Relaxed structures from a DFT study of these cases:
- MoCl5 adsorbed on a full inhibitor layer of ethanol (bound by EtOH → C2H5O* + ½ H2; 5.9 per nm²) on bare Mo(110)
- the reaction MoCl5 → MoCl4* + Cl* at a full inhibitor layer of ethanol (bound by EtOH → C2H5O* + ½ H2; 5.9 per nm²) on bare Mo(110)
- MoCl5 adsorbed on a full inhibitor layer of ethanol (bound by EtOH → C2H5O* + ½ H2; 5.9 per nm²), less one molecule per cell, on bare Mo(110)

They can include metastable forms and reference structures, such as a clean host or a free molecule. Learned potentials proposed many of the starting structures, and made any amorphous part.

A slab (C16Cl5H40Mo89O8), relaxed in r2SCAN+rVV10 with the first 44 atoms held:
158
Lattice="12.9631 0 0 -6.1003 11.8623 0 0 0 27.5" pbc="T T F"
Mo 6.482 0 6
Mo 9.15 0.539 6
Mo 11.819 1.078 6
Mo 1.525 1.618 6
Mo 4.194 2.157 6
Mo 6.863 2.696 6
Mo 9.532 3.235 6
Mo -0.762 3.774 6
Mo 1.906 4.314 6
Mo 4.575 4.853 6
Mo 7.244 5.392 6
Mo -3.05 5.931 6
Mo -0.381 6.47 6
Mo 2.288 7.01 6
Mo 4.957 7.549 6
Mo 7.625 8.088 6
Mo -2.669 8.627 6
Mo 0 9.166 6
Mo 2.669 9.706 6
Mo 5.338 10.245 6
Mo -4.957 10.784 6
Mo -2.288 11.323 6
Mo 0 0 8.223
Mo 2.669 0.539 8.223
Mo 5.338 1.078 8.223
Mo 8.007 1.618 8.223
Mo 10.676 2.157 8.223
Mo 0.381 2.696 8.223
Mo 3.05 3.235 8.223
Mo 5.719 3.774 8.223
Mo 8.388 4.314 8.223
Mo -1.906 4.853 8.223
Mo 0.763 5.392 8.223
Mo 3.431 5.931 8.223
Mo 6.1 6.47 8.223
Mo 8.769 7.01 8.223
Mo -1.525 7.549 8.223
Mo 1.144 8.088 8.223
Mo 3.813 8.627 8.223
Mo 6.482 9.166 8.223
Mo -3.813 9.706 8.223
Mo -1.144 10.245 8.223
Mo 1.525 10.784 8.223
Mo 4.194 11.323 8.223
Mo 9.16 0.534 10.436
Mo 11.83 1.069 10.431
Mo 4.179 2.155 10.448
Mo 9.524 3.259 10.437
Mo 7.231 5.418 10.436
Mo -2.665 8.626 10.423
Mo 2.697 9.724 10.422
Mo -4.933 10.776 10.439
Mo 6.508 0.012 10.489
Mo 1.524 1.602 10.473
Mo 6.839 2.71 10.455
Mo -0.73 3.792 10.478
Mo 1.893 4.288 10.454
Mo 4.567 4.875 10.48
Mo -3.045 5.927 10.479
Mo -0.385 6.447 10.498
Mo 2.283 7.008 10.461
Mo 4.946 7.56 10.461
Mo 7.634 8.097 10.474
Mo 0.016 9.172 10.46
Mo 5.358 10.245 10.45
Mo -2.267 11.34 10.485
Mo 10.673 2.086 12.524
Mo 5.688 3.775 12.522
Mo 6.488 9.17 12.546
Mo 0.053 0.027 12.65
Mo 2.692 0.537 12.585
Mo 8.007 1.712 12.575
Mo 3.128 3.244 12.631
Mo 3.339 5.854 12.601
Mo 8.783 7.042 12.564
Mo -1.54 7.587 12.647
Mo 1.155 8.168 12.552
Mo 3.876 8.599 12.596
Mo -1.173 10.246 12.55
Mo 4.162 11.305 12.622
Mo 0.334 2.729 12.692
Mo 8.402 4.428 12.681
Mo -1.962 4.767 12.685
Mo 0.831 5.427 12.731
Mo 6.196 6.53 12.73
Mo -3.697 9.744 12.742
Mo 1.554 10.746 12.706
Mo 5.41 1.125 12.871
O 6.634 4.871 14.086
O 4.32 7.03 14.08
O 0.098 7.103 14.07
O 7.486 10.268 14.074
O -0.109 11.161 14.127
O 3.67 1.602 14.157
O -0.232 4.291 14.154
O -3.232 8.004 14.199
Mo 9.527 1.211 14.638
Cl 12.151 1.265 14.671
Cl 9.769 3.812 14.749
Cl 7.114 1.78 14.917
Cl 3.147 10.624 14.896
H 8.133 7.453 15.348
H 2.821 7.677 15.3
H 0.381 9.602 15.31
H 5.613 3.701 15.427
C 6.078 4.682 15.413
H 9.518 6.377 15.442
C 3.748 7.11 15.402
C -0.454 7.281 15.383
C -3.736 7.432 15.421
H -0.991 8.224 15.377
C 7.015 10.102 15.429
H 5.954 10.369 15.432
C -0.229 10.498 15.411
C 3.391 1.186 15.503
H 5.285 5.415 15.513
H -1.212 6.505 15.508
H -1.28 10.193 15.5
H 3.8 0.18 15.628
H 2.307 1.105 15.593
H 1.485 2.811 15.592
C -0.18 4.13 15.591
H 1.933 4.505 15.723
H 3.476 6.093 15.711
H 7.092 9.038 15.66
H -0.895 3.359 15.87
C 1.199 3.76 16.041
H -0.515 5.047 16.061
H 4.806 8.812 16.18
H -4.13 10.843 16.321
H 0.609 0.108 16.426
H 3.621 3.152 16.356
C 4.657 7.761 16.414
C 3.944 2.13 16.545
H 7.81 4.013 16.538
C 7.064 4.804 16.547
H 7.57 5.77 16.544
H 1.183 6.373 16.476
C 0.554 7.261 16.508
H 5.628 7.266 16.468
H 1.197 8.141 16.49
H -3.112 9.204 16.48
C -5.206 10.921 16.458
H 5.032 2.111 16.574
C -3.272 8.146 16.68
C 0.197 11.232 16.662
H 1.247 11.518 16.655
H 5.698 0.251 16.87
Cl 9.832 1.454 17.066
H 1.226 3.658 17.129
H -2.349 7.731 17.081
H 4.19 7.7 17.401
H 3.573 1.83 17.529
H 6.503 4.727 17.484
H 0.018 7.26 17.461
H -4.034 8.067 17.458
H 0.044 10.527 17.487
H 7.511 10.54 17.452

A slab (C16Cl5H40Mo89O8), relaxed in r2SCAN+rVV10 with the first 44 atoms held:
158
Lattice="12.9631 0 0 -6.1003 11.8623 0 0 0 27.5" pbc="T T F"
Mo 6.482 0 6
Mo 9.15 0.539 6
Mo 11.819 1.078 6
Mo 1.525 1.618 6
Mo 4.194 2.157 6
Mo 6.863 2.696 6
Mo 9.532 3.235 6
Mo -0.762 3.774 6
Mo 1.906 4.314 6
Mo 4.575 4.853 6
Mo 7.244 5.392 6
Mo -3.05 5.931 6
Mo -0.381 6.47 6
Mo 2.288 7.01 6
Mo 4.957 7.549 6
Mo 7.625 8.088 6
Mo -2.669 8.627 6
Mo 0 9.166 6
Mo 2.669 9.706 6
Mo 5.338 10.245 6
Mo -4.957 10.784 6
Mo -2.288 11.323 6
Mo 0 0 8.223
Mo 2.669 0.539 8.223
Mo 5.338 1.078 8.223
Mo 8.007 1.618 8.223
Mo 10.676 2.157 8.223
Mo 0.381 2.696 8.223
Mo 3.05 3.235 8.223
Mo 5.719 3.774 8.223
Mo 8.388 4.314 8.223
Mo -1.906 4.853 8.223
Mo 0.763 5.392 8.223
Mo 3.431 5.931 8.223
Mo 6.1 6.47 8.223
Mo 8.769 7.01 8.223
Mo -1.525 7.549 8.223
Mo 1.144 8.088 8.223
Mo 3.813 8.627 8.223
Mo 6.482 9.166 8.223
Mo -3.813 9.706 8.223
Mo -1.144 10.245 8.223
Mo 1.525 10.784 8.223
Mo 4.194 11.323 8.223
Mo 9.159 0.531 10.435
Mo 11.829 1.067 10.43
Mo 9.527 3.259 10.434
Mo 7.231 5.418 10.433
Mo -2.666 8.627 10.426
Mo 2.696 9.725 10.427
Mo -4.934 10.775 10.443
Mo 6.504 0.012 10.488
Mo 1.522 1.6 10.475
Mo 4.179 2.156 10.451
Mo 6.837 2.713 10.452
Mo -0.728 3.79 10.477
Mo 1.894 4.29 10.455
Mo 4.568 4.873 10.482
Mo -3.042 5.929 10.474
Mo -0.383 6.448 10.498
Mo 2.285 7.009 10.459
Mo 4.944 7.56 10.458
Mo 7.633 8.098 10.473
Mo 0.016 9.172 10.463
Mo 5.356 10.245 10.453
Mo -2.269 11.341 10.485
Mo 10.672 2.081 12.523
Mo 5.697 3.774 12.535
Mo 6.479 9.163 12.544
Mo 2.683 0.531 12.588
Mo 8.001 1.718 12.558
Mo 3.132 3.242 12.631
Mo 3.353 5.848 12.601
Mo 8.79 7.046 12.56
Mo -1.538 7.587 12.649
Mo 1.159 8.166 12.559
Mo 3.874 8.587 12.601
Mo -1.173 10.248 12.554
Mo 4.155 11.304 12.628
Mo 0.039 0.031 12.658
Mo 0.336 2.724 12.688
Mo 8.414 4.44 12.675
Mo -1.952 4.768 12.68
Mo 0.832 5.43 12.726
Mo 6.193 6.525 12.717
Mo -3.702 9.752 12.742
Mo 1.547 10.746 12.714
Mo 5.404 1.119 12.874
O 3.653 1.613 14.143
O -0.24 4.292 14.142
O 6.707 4.872 14.075
O 4.337 7.013 14.091
O 0.108 7.106 14.078
O 7.474 10.252 14.067
O -0.127 11.181 14.134
O -3.235 8.006 14.202
Mo 9.472 1.26 14.632
Cl 12.104 1.251 14.695
Cl 9.776 3.825 14.733
Cl 7.014 1.86 14.849
Cl 3.091 10.689 14.895
H 2.727 7.238 15.305
H 8.155 7.36 15.349
H -0.981 8.282 15.333
H 9.603 6.366 15.43
C 3.771 6.947 15.416
C -0.447 7.337 15.382
C -3.713 7.402 15.419
H 0.352 9.674 15.383
C 7.042 10.078 15.433
C -0.255 10.574 15.444
C 3.406 1.293 15.52
C 6.285 4.979 15.463
H -1.208 6.571 15.538
H -1.308 10.276 15.543
H 5.976 10.32 15.469
H 2.324 1.214 15.642
H 1.502 2.907 15.621
C -0.208 4.158 15.581
H 5.41 4.337 15.565
H 5.963 6.01 15.578
H 3.824 0.301 15.708
H 1.886 4.619 15.731
H 3.793 5.902 15.742
H 7.149 9.016 15.665
H -0.893 3.362 15.862
H -0.593 5.067 16.031
C 1.179 3.851 16.054
H 4.435 8.881 16.101
H 3.625 3.314 16.216
H -4.089 10.908 16.188
H 0.607 0.094 16.421
C 4.455 7.843 16.424
H 1.262 8.18 16.41
C -5.152 10.924 16.421
C 3.98 2.316 16.47
H 5.068 2.322 16.454
H 8.146 5.344 16.524
C 0.55 7.36 16.516
H -3.255 9.201 16.517
H 7.652 3.652 16.555
C 7.289 4.676 16.551
H 1.104 6.426 16.597
H 5.492 7.556 16.609
H 1.225 11.639 16.647
C -3.292 8.127 16.685
C 0.175 11.353 16.667
H 5.68 0.381 16.848
H -2.319 7.804 17.049
Cl 9.707 1.534 17.067
H 1.2 3.765 17.144
H 3.916 7.775 17.373
H -5.289 10.521 17.427
H 3.651 2.087 17.488
H 6.767 4.849 17.499
H 0.007 7.512 17.453
H -4.02 7.939 17.477
H 0.027 10.678 17.517
